Relaxed structures: I4/mcm TiSb2(101) on Ia-3 In2O3(110)

5 cells of TiSb2(101) on 2 of In2O3(110), with [10-1] along [1-1-1]; the film is strained by +3.9% and −4.9% in the plane and +1.0% along its normal. The learned potential PET-MAD placed the film on the substrate, for up to three pairs of terminations. DFT then relaxed up to 6 Å on each side of the interface, with the rest of the substrate held and the rest of the film rigid, and the same atoms of each slab alone.

The interface (96 In, 144 O, 60 Sb and 30 Ti atoms), relaxed in r2SCAN+rVV10:
330
Lattice="8.7904 0 0 2.9301 16.5754 0 0 0 48" pbc="T T F"
O 5.238 4.043 7.024
O 2.308 12.331 7.024
O 7.971 2.082 7.082
O 5.041 10.369 7.082
O 3.271 1.745 7.254
In 1.256 2.319 7.322
O 2.666 6.654 7.253
O 9.131 10.033 7.254
In 7.116 10.606 7.322
O 8.526 14.941 7.253
In 7.335 4.167 7.444
In 10.249 8.286 7.436
In 4.405 12.454 7.444
In 7.319 16.573 7.436
O 9.505 4.318 7.536
O 6.575 12.606 7.536
In 4.649 6.015 7.613
O 6.776 6.248 7.556
In 10.509 14.303 7.613
O 3.846 14.536 7.556
In 4.574 2.972 8.765
In 10.434 11.259 8.765
O 5.415 0.959 9.009
O 0.979 1.196 9.046
In 1.667 5.467 9.026
O 9.209 7.234 8.95
O 2.485 9.247 9.009
O 6.839 9.484 9.046
In 7.527 13.754 9.026
O 6.278 15.522 8.95
In 7.533 1.316 9.1
In 4.603 9.604 9.1
O 4.901 7.501 9.249
O 10.761 15.788 9.249
O 6.699 3.355 9.331
O 3.728 4.884 9.255
In 7.112 7.342 9.346
O 3.769 11.643 9.331
O 9.589 13.172 9.255
In 4.182 15.63 9.346
O 0.862 4.142 10.545
O 6.722 12.43 10.545
O 3.621 2.295 10.605
O 9.481 10.582 10.605
In 4.191 0.141 10.682
In 10.051 8.429 10.682
O 6.532 5.861 10.849
O 3.602 14.149 10.849
In 1.471 2.06 10.943
In 4.378 6.213 10.909
O 2.234 6.554 10.944
In 7.332 10.348 10.943
In 10.238 14.5 10.909
O 8.094 14.841 10.944
O 8.112 1.843 11.177
In 7.536 3.996 11.158
O 7.958 8.263 11.23
O 5.182 10.131 11.177
In 4.606 12.284 11.158
O 5.028 16.551 11.23
O 5.007 0.755 12.531
In 1.661 5.041 12.45
O 5.007 7.531 12.527
O 2.077 9.043 12.531
In 7.522 13.329 12.45
O 10.867 15.818 12.527
O 3.887 4.938 12.591
O 9.748 13.225 12.591
In 4.199 2.83 12.691
In 7.129 6.974 12.691
In 10.059 11.118 12.691
In 4.199 15.262 12.691
O 6.29 3.239 12.791
O 3.36 11.527 12.791
In 7.129 1.175 12.931
O 1.973 2.9 12.851
O 8.361 5.159 12.854
In 4.199 9.463 12.931
O 7.833 11.188 12.851
O 5.431 13.447 12.854
O 1.973 6.181 14.226
In 4.199 6.355 14.245
O 8.1 8.175 14.162
O 7.833 14.469 14.226
In 10.059 14.642 14.245
O 5.17 16.462 14.162
O 8.361 2.224 14.421
O 5.431 10.512 14.421
In 4.395 0 14.485
In 7.325 4.144 14.485
O 6.29 6.064 14.549
In 1.465 8.288 14.485
In 4.395 12.431 14.485
O 3.36 14.351 14.549
In 1.661 1.933 14.726
O 3.887 2.107 14.745
In 7.522 10.221 14.726
O 9.748 10.394 14.745
O 6.55 0.113 14.809
O 3.62 8.401 14.809
In 7.522 7.113 16.039
In 4.592 15.4 16.039
O 6.29 3.129 16.116
O 3.887 5.387 16.12
O 3.36 11.416 16.116
O 9.748 13.675 16.12
O 8.361 5.049 16.18
O 5.431 13.336 16.18
In 7.522 1.314 16.28
In 1.661 5.458 16.28
In 4.592 9.601 16.28
In 7.522 13.745 16.28
O 0.853 0.757 16.443
O 1.973 3.35 16.379
O 9.644 7.533 16.439
O 6.713 9.045 16.443
O 7.833 11.638 16.379
O 6.713 15.82 16.439
In 4.199 3.247 16.52
In 10.059 11.534 16.52
In 7.129 4.283 17.833
O 6.55 6.439 17.814
O 3.783 8.286 17.751
In 4.199 12.57 17.833
O 3.62 14.727 17.814
O 9.644 16.573 17.751
O 3.62 1.735 18.01
O 9.481 10.023 18.01
In 1.465 2.072 18.074
O 8.1 2.408 18.138
In 4.395 6.216 18.074
In 7.325 10.36 18.074
O 5.17 10.696 18.138
In 10.256 14.503 18.074
O 2.24 5.992 18.333
In 1.661 8.149 18.314
O 8.1 14.28 18.333
In 7.522 16.436 18.314
O 5.007 4.146 18.397
O 10.867 12.434 18.397
In 7.522 0.897 19.628
In 4.592 9.185 19.628
O 2.077 3.387 19.705
O 7.937 4.899 19.708
O 7.937 11.675 19.705
O 5.007 13.186 19.708
O 0.957 0.794 19.768
O 6.818 9.082 19.768
In 4.199 2.83 19.868
In 7.129 6.974 19.868
In 10.059 11.118 19.868
In 4.199 15.262 19.868
O 5.431 1.015 20.032
O 4.903 7.044 20.028
O 9.22 7.383 19.968
O 2.501 9.303 20.032
O 10.763 15.332 20.028
O 6.29 15.671 19.968
In 1.269 5.319 20.109
In 7.129 13.606 20.109
O 5.17 4.031 21.339
O 2.24 12.319 21.339
O 7.833 2.037 21.403
In 1.269 2.211 21.422
O 4.903 10.325 21.403
In 7.129 10.499 21.422
O 2.501 6.368 21.599
O 8.361 14.655 21.599
In 4.395 0 21.663
O 3.36 1.92 21.726
In 7.325 4.144 21.663
In 1.465 8.288 21.663
O 9.22 10.208 21.726
In 4.395 12.431 21.663
In 4.592 6.077 21.903
O 6.818 6.25 21.922
In 10.452 14.364 21.903
O 3.887 14.538 21.922
O 9.481 4.257 21.986
O 6.551 12.545 21.986
In 4.568 2.974 23.178
In 10.423 11.253 23.234
O 5.441 0.913 23.334
O 0.957 1.264 23.347
In 4.533 9.541 23.342
O 6.856 9.487 23.259
O 6.33 15.564 23.322
In 7.526 1.324 23.448
O 9.211 7.268 23.358
O 2.418 9.207 23.437
In 7.524 13.743 23.434
In 1.68 5.474 23.471
O 4.881 7.473 23.525
O 6.71 3.339 23.598
O 3.76 4.897 23.62
O 3.735 11.688 23.552
In 4.247 15.704 23.648
O 10.796 15.802 23.552
In 7.109 7.374 23.711
O 9.634 13.188 23.654
O 3.523 2.271 24.92
In 4.263 0.18 25.002
O 6.615 5.837 25.043
O 6.733 12.467 25
O 0.905 4.19 25.14
In 9.939 8.419 25.079
O 9.423 10.58 25.145
O 3.692 14.165 25.141
In 7.243 10.381 25.166
In 10.292 14.576 25.191
In 1.462 2.018 25.343
In 4.515 6.156 25.259
O 5.116 10.09 25.28
O 8.143 14.868 25.337
In 7.559 4.066 25.37
O 2.289 6.682 25.351
In 4.53 12.201 25.422
O 8.135 1.91 25.57
O 5.068 16.518 25.617
O 7.868 8.379 25.698
O 5.298 1.036 26.644
O 3.797 4.773 26.711
O 4.971 7.596 26.709
In 1.784 5.218 26.837
O 3.218 11.235 26.756
In 7.524 13.48 26.785
In 4.296 2.824 26.873
In 3.916 9.31 26.889
O 10.289 13.382 26.944
In 4.273 15.11 26.939
O 10.706 15.84 26.996
O 6.508 3.655 27.179
In 10.001 11.129 27.166
O 5.399 13.183 27.337
In 7.223 1.29 27.387
O 1.814 8.83 27.443
O 6.594 10.694 27.384
O 2.202 2.238 27.523
In 6.832 8.122 27.514
O 7.178 6.138 28.044
Ti 10.495 14.48 28.401
Ti 5.902 11.801 28.566
Ti 6.659 4.642 28.754
Ti 2.388 1.706 29.25
Sb 9.454 5.849 29.307
Ti 2.001 8.311 29.28
Sb 8.679 12.44 29.262
Sb 3.982 15.913 29.536
Sb 4.691 9.373 29.614
Sb 4.973 2.591 29.742
Sb 7.329 15.977 29.747
Sb 8.405 2.34 29.803
Sb 3.931 6.124 29.857
Sb 3.303 12.611 29.943
Sb 8.047 9.068 29.993
Sb 2.309 3.939 31.082
Sb 10.631 10.442 31.223
Sb 5.984 13.75 31.243
Sb 7.055 0.299 31.374
Sb 6.617 7.035 31.444
Ti 8.408 4.77 31.723
Ti 7.835 11.402 31.752
Ti 3.826 8.108 31.918
Ti 3.157 14.69 31.858
Ti 4.393 1.308 32.005
Sb 10.004 7.077 32.234
Sb 1.771 0.458 32.277
Sb 9.416 13.61 32.285
Sb 5.919 3.716 32.374
Sb 5.357 10.382 32.425
Sb 8.856 2.405 33.541
Sb 4.202 5.703 33.617
Sb 8.3 9.02 33.597
Sb 3.63 12.359 33.632
Sb 7.77 15.579 33.663
Ti 1.601 4.7 33.942
Ti 5.726 8.004 34.048
Ti 9.831 11.313 33.99
Ti 5.145 14.658 33.97
Ti 6.311 1.367 34.055
Sb 3.526 2.396 34.453
Sb 7.628 5.711 34.453
Sb 2.94 9.026 34.453
Sb 7.042 12.341 34.453
Sb 11.144 15.656 34.453
Sb 2.125 0.326 35.781
Sb 6.227 3.642 35.781
Sb 1.539 6.957 35.781
Sb 5.641 10.272 35.781
Sb 9.743 13.587 35.781
Ti 8.143 1.338 36.256
Ti 3.454 4.653 36.256
Ti 7.557 7.968 36.256
Ti 2.868 11.283 36.256
Ti 6.971 14.598 36.256
Sb 5.542 0.343 36.641
Sb 0.854 3.658 36.641
Sb 4.956 6.973 36.641
Sb 9.058 10.288 36.641
Sb 4.37 13.603 36.641
Sb 3.901 2.319 37.961
Sb 8.003 5.634 37.961
Sb 3.315 8.949 37.961
Sb 7.417 12.264 37.961
Sb 11.519 15.579 37.961
Ti 1.327 1.301 38.348
Ti 5.429 4.616 38.348
Ti 9.531 7.931 38.348
Ti 4.843 11.246 38.348
Ti 8.945 14.561 38.348
Sb 7.379 2.236 39.022
Sb 2.691 5.551 39.022
Sb 6.793 8.866 39.022
Sb 10.895 12.181 39.022
Sb 6.207 15.496 39.022
Sb 5.781 0.116 40.391
Sb 1.093 3.431 40.391
Sb 5.195 6.746 40.391
Sb 9.297 10.062 40.391
Sb 4.609 13.377 40.391
Ti 3.07 1.371 40.488
Ti 7.172 4.686 40.488
Ti 2.484 8.002 40.488
Ti 6.586 11.317 40.488
Ti 10.688 14.632 40.488
Sb 0.748 0.133 41.025
Sb 4.85 3.448 41.025
Sb 8.952 6.763 41.025
Sb 4.264 10.078 41.025
Sb 8.366 13.393 41.025

The strained slab of I4/mcm TiSb2(101) alone (60 Sb and 30 Ti atoms), relaxed in r2SCAN+rVV10:
90
Lattice="8.7904 0 0 2.9301 16.5754 0 0 0 25.6" pbc="T T F"
Sb 4.932 2.501 6.834
Sb 9.034 5.817 6.833
Sb 4.345 9.132 6.832
Sb 8.447 12.447 6.832
Sb 3.759 15.762 6.832
Ti 2.625 1.296 7.429
Ti 6.727 4.611 7.429
Ti 2.038 7.926 7.429
Ti 6.14 11.241 7.429
Ti 10.243 14.556 7.429
Sb 8.704 2.587 7.594
Sb 4.016 5.903 7.593
Sb 8.119 9.218 7.594
Sb 3.43 12.532 7.594
Sb 7.532 15.847 7.594
Sb 7.149 0.433 8.917
Sb 2.461 3.748 8.917
Sb 6.563 7.063 8.917
Sb 1.875 10.378 8.918
Sb 5.977 13.693 8.918
Ti 4.39 1.433 9.573
Ti 8.492 4.749 9.572
Ti 3.804 8.064 9.572
Ti 7.907 11.379 9.573
Ti 3.218 14.694 9.573
Sb 1.823 0.382 9.975
Sb 5.925 3.697 9.975
Sb 10.027 7.012 9.975
Sb 5.339 10.327 9.975
Sb 9.441 13.642 9.975
Sb 8.949 2.375 11.307
Sb 4.261 5.69 11.307
Sb 8.363 9.005 11.306
Sb 3.675 12.32 11.307
Sb 7.777 15.636 11.307
Ti 6.356 1.365 11.7
Ti 1.668 4.68 11.7
Ti 5.77 7.995 11.7
Ti 9.872 11.31 11.7
Ti 5.184 14.625 11.7
Sb 3.548 2.385 12.153
Sb 7.65 5.7 12.153
Sb 2.962 9.015 12.153
Sb 7.064 12.33 12.153
Sb 11.166 15.645 12.153
Sb 2.147 0.316 13.481
Sb 6.249 3.631 13.481
Sb 1.561 6.946 13.481
Sb 5.663 10.261 13.481
Sb 9.766 13.576 13.481
Ti 8.165 1.327 13.955
Ti 3.477 4.642 13.955
Ti 7.579 7.957 13.955
Ti 2.89 11.272 13.955
Ti 6.993 14.587 13.955
Sb 5.564 0.332 14.341
Sb 0.876 3.647 14.341
Sb 4.978 6.962 14.341
Sb 9.08 10.277 14.341
Sb 4.392 13.592 14.341
Sb 3.923 2.308 15.661
Sb 8.025 5.623 15.661
Sb 3.337 8.938 15.661
Sb 7.439 12.254 15.661
Sb 11.541 15.569 15.661
Ti 1.349 1.29 16.048
Ti 5.451 4.605 16.048
Ti 9.553 7.92 16.048
Ti 4.865 11.236 16.048
Ti 8.967 14.55 16.048
Sb 7.401 2.225 16.722
Sb 2.713 5.54 16.722
Sb 6.815 8.855 16.722
Sb 10.917 12.17 16.722
Sb 6.229 15.485 16.722
Sb 5.803 0.105 18.091
Sb 1.115 3.421 18.091
Sb 5.217 6.736 18.091
Sb 9.319 10.051 18.091
Sb 4.631 13.366 18.091
Ti 3.092 1.361 18.188
Ti 7.194 4.676 18.188
Ti 2.506 7.991 18.188
Ti 6.608 11.306 18.188
Ti 10.71 14.621 18.188
Sb 0.77 0.122 18.725
Sb 4.872 3.437 18.725
Sb 8.974 6.752 18.725
Sb 4.286 10.067 18.725
Sb 8.388 13.382 18.725
